Relaxed structures from a DFT study of the reaction Cl* + H* → HCl(g) (recombinative desorption) at the two atoms of one dimer (Si-Cl and Si-H) on otherwise clean Si(001)-2×1, with one C atom just under the site

They can include metastable forms and reference structures, such as a clean host or a free molecule. Learned potentials proposed many of the starting structures, and made any amorphous part.

A slab (CClH33Si111), relaxed in r2SCAN+rVV10 with the first 64 atoms held:
146
Lattice="15.3748 0 0 0 15.3748 0 0 0 22.5" pbc="T T F"
H 1.922 0.789 6
H 5.766 0.789 6
H 9.609 0.789 6
H 13.453 0.789 6
H 1.922 3.055 6
H 5.766 3.055 6
H 9.609 3.055 6
H 13.453 3.055 6
H 1.922 4.633 6
H 5.766 4.633 6
H 9.609 4.633 6
H 13.453 4.633 6
H 1.922 6.899 6
H 5.766 6.899 6
H 9.609 6.899 6
H 13.453 6.899 6
H 1.922 8.476 6
H 5.766 8.476 6
H 9.609 8.476 6
H 13.453 8.476 6
H 1.922 10.742 6
H 5.766 10.742 6
H 9.609 10.742 6
H 13.453 10.742 6
H 1.922 12.32 6
H 5.766 12.32 6
H 9.609 12.32 6
H 13.453 12.32 6
H 1.922 14.586 6
H 5.766 14.586 6
H 9.609 14.586 6
H 13.453 14.586 6
Si 1.922 1.922 6.968
Si 5.766 1.922 6.968
Si 9.609 1.922 6.968
Si 13.453 1.922 6.968
Si 1.922 5.766 6.968
Si 5.766 5.766 6.968
Si 9.609 5.766 6.968
Si 13.453 5.766 6.968
Si 1.922 9.609 6.968
Si 5.766 9.609 6.968
Si 9.609 9.609 6.968
Si 13.453 9.609 6.968
Si 1.922 13.453 6.968
Si 5.766 13.453 6.968
Si 9.609 13.453 6.968
Si 13.453 13.453 6.968
Si 0 1.922 8.327
Si 3.844 1.922 8.327
Si 7.687 1.922 8.327
Si 11.531 1.922 8.327
Si 0 5.766 8.327
Si 3.844 5.766 8.327
Si 7.687 5.766 8.327
Si 11.531 5.766 8.327
Si 0 9.609 8.327
Si 3.844 9.609 8.327
Si 7.687 9.609 8.327
Si 11.531 9.609 8.327
Si 0 13.453 8.327
Si 3.844 13.453 8.327
Si 7.687 13.453 8.327
Si 11.531 13.453 8.327
Si 11.571 0.002 9.698
Si 15.329 0.003 9.697
Si 7.651 3.839 9.671
Si 15.336 3.845 9.681
Si 3.889 3.858 9.698
Si 11.563 3.851 9.69
Si 0 7.683 9.692
Si 3.926 7.675 9.686
Si 7.656 7.699 9.65
Si 11.592 7.678 9.686
Si 3.852 11.533 9.681
Si 7.625 11.531 9.683
Si 11.537 11.531 9.694
Si 15.302 11.531 9.684
Si 3.885 15.369 9.672
Si 7.66 15.37 9.677
Si 1.932 0.003 10.935
Si 1.917 3.859 10.948
Si 1.98 7.682 10.949
Si 9.603 7.708 10.899
Si 1.883 11.533 10.937
Si 9.592 3.863 10.952
Si 9.569 11.532 10.962
Si 9.607 15.365 10.96
Si 13.451 3.834 11.132
Si 5.798 3.869 11.148
Si 5.827 7.667 11.142
Si 13.487 7.682 11.138
Si 5.73 11.534 11.127
Si 5.774 15.349 11.11
Si 13.448 0.016 11.178
Si 13.416 11.529 11.152
Si 9.528 5.812 12.244
Si 9.564 9.594 12.246
Si 1.91 1.926 12.257
Si 9.609 1.928 12.267
Si 2.045 5.769 12.299
Si 1.923 9.613 12.264
Si 9.579 13.449 12.301
Si 1.905 13.457 12.263
Si 5.717 1.903 12.475
Si 13.489 5.754 12.524
Si 5.749 9.608 12.509
Si 5.749 13.445 12.547
Si 13.409 1.951 12.597
Si 6.114 5.77 12.589
Si 13.453 9.595 12.554
Si 13.432 13.45 12.571
C 7.928 5.789 13.457
Si 7.705 1.999 13.727
Si 11.406 5.735 13.697
Si 7.761 9.526 13.74
Si 3.73 1.811 13.772
Si 0.105 2.041 13.805
Si 11.338 1.98 13.847
Si 0.166 5.653 13.796
Si 3.957 5.87 13.825
Si 3.747 9.507 13.79
Si 11.388 9.537 13.761
Si 0.116 9.703 13.808
Si 0.098 13.345 13.811
Si 7.758 13.308 13.833
Si 3.721 13.565 13.792
Si 11.396 13.552 13.832
Si 8.626 4.137 14.166
Si 0.992 0.005 14.528
Si 2.948 3.876 14.518
Si 1.04 7.676 14.529
Si 2.856 11.529 14.532
Si 10.467 11.526 14.536
Si 8.28 7.338 14.586
Si 8.659 15.37 14.558
Si 10.675 7.592 14.909
Si 10.74 3.948 15.074
Si 10.865 0.057 15.177
Si 3.274 7.683 15.241
Si 8.256 11.395 15.199
Si 3.22 0.008 15.254
Si 0.717 3.85 15.25
Si 0.632 11.524 15.261
Cl 7.319 6.971 16.395
H 11.012 7.601 16.36

A slab (CClH33Si111), relaxed in r2SCAN+rVV10 with the first 64 atoms held:
146
Lattice="15.3748 0 0 0 15.3748 0 0 0 25" pbc="T T F"
H 1.922 0.789 6
H 5.766 0.789 6
H 9.609 0.789 6
H 13.453 0.789 6
H 1.922 3.055 6
H 5.766 3.055 6
H 9.609 3.055 6
H 13.453 3.055 6
H 1.922 4.633 6
H 5.766 4.633 6
H 9.609 4.633 6
H 13.453 4.633 6
H 1.922 6.899 6
H 5.766 6.899 6
H 9.609 6.899 6
H 13.453 6.899 6
H 1.922 8.476 6
H 5.766 8.476 6
H 9.609 8.476 6
H 13.453 8.476 6
H 1.922 10.742 6
H 5.766 10.742 6
H 9.609 10.742 6
H 13.453 10.742 6
H 1.922 12.32 6
H 5.766 12.32 6
H 9.609 12.32 6
H 13.453 12.32 6
H 1.922 14.586 6
H 5.766 14.586 6
H 9.609 14.586 6
H 13.453 14.586 6
Si 1.922 1.922 6.968
Si 5.766 1.922 6.968
Si 9.609 1.922 6.968
Si 13.453 1.922 6.968
Si 1.922 5.766 6.968
Si 5.766 5.766 6.968
Si 9.609 5.766 6.968
Si 13.453 5.766 6.968
Si 1.922 9.609 6.968
Si 5.766 9.609 6.968
Si 9.609 9.609 6.968
Si 13.453 9.609 6.968
Si 1.922 13.453 6.968
Si 5.766 13.453 6.968
Si 9.609 13.453 6.968
Si 13.453 13.453 6.968
Si 0 1.922 8.327
Si 3.844 1.922 8.327
Si 7.687 1.922 8.327
Si 11.531 1.922 8.327
Si 0 5.766 8.327
Si 3.844 5.766 8.327
Si 7.687 5.766 8.327
Si 11.531 5.766 8.327
Si 0 9.609 8.327
Si 3.844 9.609 8.327
Si 7.687 9.609 8.327
Si 11.531 9.609 8.327
Si 0 13.453 8.327
Si 3.844 13.453 8.327
Si 7.687 13.453 8.327
Si 11.531 13.453 8.327
Si 11.572 0.002 9.697
Si 15.329 0.003 9.696
Si 7.651 3.838 9.672
Si 15.335 3.845 9.681
Si 3.889 3.858 9.698
Si 11.563 3.851 9.69
Si 0 7.683 9.692
Si 3.926 7.675 9.686
Si 7.656 7.699 9.65
Si 11.593 7.678 9.685
Si 3.852 11.534 9.681
Si 7.625 11.531 9.683
Si 11.537 11.531 9.694
Si 15.302 11.531 9.684
Si 3.884 15.369 9.672
Si 7.659 15.37 9.677
Si 1.932 0.002 10.936
Si 1.917 3.859 10.948
Si 9.603 7.708 10.899
Si 1.882 11.534 10.937
Si 9.592 3.863 10.952
Si 1.98 7.681 10.95
Si 9.57 11.532 10.962
Si 9.607 15.365 10.958
Si 13.451 3.834 11.132
Si 5.798 3.869 11.149
Si 5.826 7.667 11.143
Si 13.488 7.682 11.138
Si 5.73 11.534 11.128
Si 5.773 15.349 11.111
Si 13.449 0.016 11.177
Si 13.416 11.529 11.152
Si 9.529 5.812 12.244
Si 9.564 9.594 12.246
Si 1.91 1.926 12.257
Si 9.61 1.928 12.266
Si 2.045 5.769 12.3
Si 1.923 9.613 12.264
Si 1.904 13.456 12.264
Si 9.579 13.45 12.3
Si 5.717 1.902 12.476
Si 13.49 5.754 12.524
Si 5.749 9.608 12.509
Si 5.749 13.447 12.549
Si 13.409 1.952 12.596
Si 6.114 5.77 12.59
Si 13.453 9.595 12.554
Si 13.431 13.45 12.571
C 7.928 5.789 13.457
Si 7.706 1.998 13.728
Si 11.406 5.736 13.697
Si 7.761 9.525 13.74
Si 3.728 1.813 13.772
Si 0.104 2.041 13.803
Si 11.339 1.977 13.845
Si 0.165 5.652 13.797
Si 3.957 5.872 13.826
Si 3.746 9.508 13.79
Si 11.388 9.537 13.761
Si 0.116 9.702 13.807
Si 0.095 13.342 13.812
Si 7.759 13.311 13.834
Si 3.72 13.566 13.794
Si 11.396 13.556 13.831
Si 8.627 4.136 14.166
Si 0.987 0.004 14.527
Si 2.947 3.878 14.52
Si 1.04 7.675 14.528
Si 2.855 11.531 14.534
Si 10.468 11.527 14.534
Si 8.281 7.337 14.587
Si 8.668 15.371 14.562
Si 10.676 7.592 14.909
Si 10.741 3.947 15.071
Si 10.875 0.057 15.189
Si 3.273 7.685 15.242
Si 8.259 11.396 15.195
Si 3.214 0.009 15.253
Si 0.714 3.849 15.252
Si 0.631 11.523 15.263
Cl 7.321 6.971 16.397
H 11.013 7.6 16.36

A slab (CH32Si111), relaxed in r2SCAN+rVV10 with the first 64 atoms held:
144
Lattice="15.3748 0 0 0 15.3748 0 0 0 25" pbc="T T F"
H 1.922 0.789 6
H 5.766 0.789 6
H 9.609 0.789 6
H 13.453 0.789 6
H 1.922 3.055 6
H 5.766 3.055 6
H 9.609 3.055 6
H 13.453 3.055 6
H 1.922 4.633 6
H 5.766 4.633 6
H 9.609 4.633 6
H 13.453 4.633 6
H 1.922 6.899 6
H 5.766 6.899 6
H 9.609 6.899 6
H 13.453 6.899 6
H 1.922 8.476 6
H 5.766 8.476 6
H 9.609 8.476 6
H 13.453 8.476 6
H 1.922 10.742 6
H 5.766 10.742 6
H 9.609 10.742 6
H 13.453 10.742 6
H 1.922 12.32 6
H 5.766 12.32 6
H 9.609 12.32 6
H 13.453 12.32 6
H 1.922 14.586 6
H 5.766 14.586 6
H 9.609 14.586 6
H 13.453 14.586 6
Si 1.922 1.922 6.968
Si 5.766 1.922 6.968
Si 9.609 1.922 6.968
Si 13.453 1.922 6.968
Si 1.922 5.766 6.968
Si 5.766 5.766 6.968
Si 9.609 5.766 6.968
Si 13.453 5.766 6.968
Si 1.922 9.609 6.968
Si 5.766 9.609 6.968
Si 9.609 9.609 6.968
Si 13.453 9.609 6.968
Si 1.922 13.453 6.968
Si 5.766 13.453 6.968
Si 9.609 13.453 6.968
Si 13.453 13.453 6.968
Si 0 1.922 8.327
Si 3.844 1.922 8.327
Si 7.687 1.922 8.327
Si 11.531 1.922 8.327
Si 0 5.766 8.327
Si 3.844 5.766 8.327
Si 7.687 5.766 8.327
Si 11.531 5.766 8.327
Si 0 9.609 8.327
Si 3.844 9.609 8.327
Si 7.687 9.609 8.327
Si 11.531 9.609 8.327
Si 0 13.453 8.327
Si 3.844 13.453 8.327
Si 7.687 13.453 8.327
Si 11.531 13.453 8.327
Si 11.571 0.001 9.697
Si 15.333 0.002 9.693
Si 7.644 3.836 9.667
Si 11.562 3.849 9.689
Si 15.333 3.846 9.683
Si 3.891 3.858 9.698
Si 0.001 7.684 9.69
Si 3.928 7.676 9.686
Si 7.668 7.698 9.659
Si 11.595 7.68 9.69
Si 3.846 11.534 9.68
Si 7.616 11.534 9.677
Si 11.533 11.53 9.695
Si 15.297 11.531 9.685
Si 3.887 15.369 9.673
Si 7.66 15.369 9.677
Si 1.934 0.002 10.935
Si 9.584 3.834 10.94
Si 1.918 3.859 10.946
Si 1.98 7.684 10.946
Si 9.614 7.714 10.925
Si 1.877 11.535 10.938
Si 9.556 11.537 10.951
Si 9.607 15.351 10.961
Si 13.448 3.841 11.137
Si 5.832 7.67 11.142
Si 13.493 7.687 11.14
Si 5.725 11.541 11.123
Si 5.775 15.35 11.112
Si 13.454 0.013 11.17
Si 5.799 3.871 11.15
Si 13.411 11.523 11.157
Si 9.592 5.782 12.238
Si 1.912 1.927 12.256
Si 9.608 1.911 12.266
Si 2.047 5.77 12.291
Si 1.917 9.613 12.262
Si 9.568 9.613 12.264
Si 9.58 13.439 12.296
Si 1.904 13.458 12.265
Si 5.722 1.903 12.478
Si 13.492 5.763 12.531
Si 5.74 9.614 12.502
Si 13.419 1.947 12.585
Si 6.117 5.776 12.588
Si 13.438 9.592 12.567
Si 5.752 13.448 12.551
Si 13.434 13.449 12.563
C 7.933 5.793 13.459
Si 7.711 1.998 13.729
Si 11.426 5.799 13.725
Si 3.732 1.81 13.772
Si 0.108 2.042 13.801
Si 11.353 1.961 13.829
Si 0.174 5.659 13.792
Si 3.954 5.874 13.817
Si 3.741 9.513 13.785
Si 11.374 9.486 13.787
Si 7.728 9.614 13.769
Si 0.11 9.701 13.81
Si 0.095 13.345 13.812
Si 7.764 13.311 13.832
Si 11.401 13.538 13.819
Si 3.722 13.569 13.793
Si 8.647 4.139 14.139
Si 8.596 7.456 14.18
Si 0.986 0.005 14.531
Si 2.947 3.877 14.512
Si 1.044 7.68 14.533
Si 2.852 11.536 14.532
Si 10.497 11.506 14.531
Si 8.674 15.369 14.536
Si 10.766 3.945 15.003
Si 10.733 7.597 15.094
Si 10.878 0.045 15.169
Si 0.719 3.853 15.246
Si 3.282 7.688 15.239
Si 8.277 11.437 15.246
Si 3.214 0.01 15.255
Si 0.63 11.525 15.26

A slab (CH32Si111), relaxed in r2SCAN+rVV10 with the first 64 atoms held:
144
Lattice="15.3748 0 0 0 15.3748 0 0 0 25" pbc="T T F"
H 1.922 0.789 6
H 5.766 0.789 6
H 9.609 0.789 6
H 13.453 0.789 6
H 1.922 3.055 6
H 5.766 3.055 6
H 9.609 3.055 6
H 13.453 3.055 6
H 1.922 4.633 6
H 5.766 4.633 6
H 9.609 4.633 6
H 13.453 4.633 6
H 1.922 6.899 6
H 5.766 6.899 6
H 9.609 6.899 6
H 13.453 6.899 6
H 1.922 8.476 6
H 5.766 8.476 6
H 9.609 8.476 6
H 13.453 8.476 6
H 1.922 10.742 6
H 5.766 10.742 6
H 9.609 10.742 6
H 13.453 10.742 6
H 1.922 12.32 6
H 5.766 12.32 6
H 9.609 12.32 6
H 13.453 12.32 6
H 1.922 14.586 6
H 5.766 14.586 6
H 9.609 14.586 6
H 13.453 14.586 6
Si 1.922 1.922 6.968
Si 5.766 1.922 6.968
Si 9.609 1.922 6.968
Si 13.453 1.922 6.968
Si 1.922 5.766 6.968
Si 5.766 5.766 6.968
Si 9.609 5.766 6.968
Si 13.453 5.766 6.968
Si 1.922 9.609 6.968
Si 5.766 9.609 6.968
Si 9.609 9.609 6.968
Si 13.453 9.609 6.968
Si 1.922 13.453 6.968
Si 5.766 13.453 6.968
Si 9.609 13.453 6.968
Si 13.453 13.453 6.968
Si 0 1.922 8.327
Si 3.844 1.922 8.327
Si 7.687 1.922 8.327
Si 11.531 1.922 8.327
Si 0 5.766 8.327
Si 3.844 5.766 8.327
Si 7.687 5.766 8.327
Si 11.531 5.766 8.327
Si 0 9.609 8.327
Si 3.844 9.609 8.327
Si 7.687 9.609 8.327
Si 11.531 9.609 8.327
Si 0 13.453 8.327
Si 3.844 13.453 8.327
Si 7.687 13.453 8.327
Si 11.531 13.453 8.327
Si 3.9 0 9.675
Si 11.597 0 9.683
Si 15.349 0.001 9.69
Si 7.618 3.834 9.66
Si 15.323 3.847 9.684
Si 3.883 3.86 9.699
Si 11.537 3.85 9.699
Si 0.003 7.685 9.688
Si 3.926 7.679 9.684
Si 7.681 7.691 9.669
Si 11.596 7.678 9.688
Si 3.844 11.537 9.678
Si 7.617 11.533 9.677
Si 11.536 11.526 9.694
Si 15.293 11.53 9.688
Si 7.671 15.373 9.68
Si 1.948 0.006 10.936
Si 9.542 3.796 10.94
Si 1.909 3.863 10.945
Si 9.631 7.616 10.944
Si 1.979 7.686 10.947
Si 1.877 11.539 10.938
Si 9.561 11.494 10.949
Si 9.641 15.336 10.933
Si 5.787 0.008 11.121
Si 13.431 3.841 11.136
Si 5.826 7.684 11.136
Si 13.494 7.693 11.132
Si 5.722 11.56 11.118
Si 13.473 0.006 11.158
Si 5.783 3.888 11.159
Si 13.407 11.522 11.165
Si 1.925 1.932 12.256
Si 9.595 1.869 12.268
Si 9.448 5.689 12.303
Si 2.03 5.773 12.295
Si 9.572 9.549 12.258
Si 1.91 9.617 12.261
Si 9.598 13.418 12.268
Si 1.911 13.462 12.268
Si 5.753 1.934 12.508
Si 13.482 5.771 12.521
Si 5.728 9.634 12.492
Si 5.754 13.474 12.538
Si 13.446 1.937 12.572
Si 6.092 5.805 12.596
Si 13.427 9.586 12.578
Si 13.435 13.454 12.568
C 7.872 5.844 13.48
Si 11.41 5.85 13.727
Si 3.744 1.832 13.776
Si 11.399 1.82 13.819
Si 0.122 2.043 13.802
Si 7.74 2.188 13.768
Si 0.158 5.663 13.799
Si 3.937 5.885 13.821
Si 3.734 9.525 13.781
Si 11.359 9.454 13.805
Si 0.105 9.706 13.81
Si 7.716 9.672 13.758
Si 0.098 13.351 13.811
Si 7.786 13.425 13.78
Si 3.732 13.584 13.797
Si 11.397 13.563 13.817
Si 8.511 7.494 14.221
Si 1.001 0.007 14.529
Si 8.644 0.161 14.537
Si 2.934 3.89 14.519
Si 10.489 3.888 14.464
Si 1.035 7.686 14.535
Si 10.51 11.515 14.518
Si 2.854 11.551 14.53
Si 8.169 4.328 14.829
Si 10.67 7.586 15.165
Si 3.272 7.7 15.24
Si 8.29 11.524 15.193
Si 3.225 0.025 15.255
Si 10.867 0.017 15.276
Si 0.701 3.857 15.255
Si 0.632 11.531 15.261

A slab (CH32Si111), relaxed in r2SCAN+rVV10 with the first 64 atoms held:
144
Lattice="15.3748 0 0 0 15.3748 0 0 0 25" pbc="T T F"
H 1.922 0.789 6
H 5.766 0.789 6
H 9.609 0.789 6
H 13.453 0.789 6
H 1.922 3.055 6
H 5.766 3.055 6
H 9.609 3.055 6
H 13.453 3.055 6
H 1.922 4.633 6
H 5.766 4.633 6
H 9.609 4.633 6
H 13.453 4.633 6
H 1.922 6.899 6
H 5.766 6.899 6
H 9.609 6.899 6
H 13.453 6.899 6
H 1.922 8.476 6
H 5.766 8.476 6
H 9.609 8.476 6
H 13.453 8.476 6
H 1.922 10.742 6
H 5.766 10.742 6
H 9.609 10.742 6
H 13.453 10.742 6
H 1.922 12.32 6
H 5.766 12.32 6
H 9.609 12.32 6
H 13.453 12.32 6
H 1.922 14.586 6
H 5.766 14.586 6
H 9.609 14.586 6
H 13.453 14.586 6
Si 1.922 1.922 6.968
Si 5.766 1.922 6.968
Si 9.609 1.922 6.968
Si 13.453 1.922 6.968
Si 1.922 5.766 6.968
Si 5.766 5.766 6.968
Si 9.609 5.766 6.968
Si 13.453 5.766 6.968
Si 1.922 9.609 6.968
Si 5.766 9.609 6.968
Si 9.609 9.609 6.968
Si 13.453 9.609 6.968
Si 1.922 13.453 6.968
Si 5.766 13.453 6.968
Si 9.609 13.453 6.968
Si 13.453 13.453 6.968
Si 0 1.922 8.327
Si 3.844 1.922 8.327
Si 7.687 1.922 8.327
Si 11.531 1.922 8.327
Si 0 5.766 8.327
Si 3.844 5.766 8.327
Si 7.687 5.766 8.327
Si 11.531 5.766 8.327
Si 0 9.609 8.327
Si 3.844 9.609 8.327
Si 7.687 9.609 8.327
Si 11.531 9.609 8.327
Si 0 13.453 8.327
Si 3.844 13.453 8.327
Si 7.687 13.453 8.327
Si 11.531 13.453 8.327
Si 11.536 0.005 9.694
Si 15.294 0.001 9.688
Si 0.003 3.846 9.688
Si 7.682 3.84 9.67
Si 3.926 3.852 9.684
Si 11.597 3.853 9.688
Si 3.884 7.671 9.7
Si 7.617 7.697 9.661
Si 11.536 7.681 9.699
Si 15.324 7.684 9.684
Si 3.9 11.53 9.675
Si 7.67 11.533 9.68
Si 11.597 11.531 9.682
Si 15.35 11.53 9.689
Si 3.845 15.369 9.678
Si 7.617 15.373 9.678
Si 9.56 0.037 10.95
Si 1.979 3.846 10.947
Si 9.632 3.918 10.944
Si 1.909 7.669 10.945
Si 9.541 7.737 10.94
Si 1.947 11.526 10.937
Si 9.64 11.571 10.933
Si 1.878 15.366 10.938
Si 5.827 3.846 11.137
Si 13.494 3.839 11.132
Si 13.431 7.69 11.136
Si 5.787 11.523 11.122
Si 5.723 15.345 11.12
Si 13.407 0.009 11.163
Si 5.783 7.643 11.161
Si 13.473 11.525 11.157
Si 1.911 1.915 12.259
Si 9.575 1.984 12.258
Si 2.031 5.758 12.296
Si 9.449 5.845 12.305
Si 1.923 9.6 12.256
Si 9.593 9.664 12.267
Si 1.91 13.445 12.269
Si 9.599 13.487 12.269
Si 5.729 1.895 12.494
Si 13.482 5.761 12.521
Si 5.753 9.597 12.51
Si 5.754 13.43 12.541
Si 13.427 1.945 12.576
Si 6.093 5.726 12.597
Si 13.446 9.593 12.57
Si 13.435 13.451 12.565
C 7.873 5.685 13.481
Si 11.412 5.68 13.731
Si 0.105 1.824 13.807
Si 7.718 1.857 13.758
Si 3.732 2.005 13.781
Si 11.362 2.077 13.806
Si 3.938 5.647 13.823
Si 0.157 5.866 13.799
Si 7.741 9.336 13.77
Si 0.12 9.486 13.802
Si 3.742 9.699 13.776
Si 11.398 9.71 13.815
Si 3.731 13.324 13.799
Si 11.399 13.341 13.817
Si 7.787 13.474 13.781
Si 0.096 13.553 13.81
Si 8.518 4.035 14.217
Si 10.52 0.015 14.523
Si 1.031 3.843 14.536
Si 2.933 7.642 14.52
Si 10.486 7.642 14.461
Si 8.647 11.364 14.539
Si 0.991 11.523 14.535
Si 2.851 15.355 14.532
Si 8.168 7.199 14.838
Si 8.297 0.003 15.187
Si 3.268 3.83 15.238
Si 10.675 3.945 15.17
Si 0.627 0 15.258
Si 0.7 7.673 15.255
Si 3.219 11.505 15.252
Si 10.873 11.511 15.275
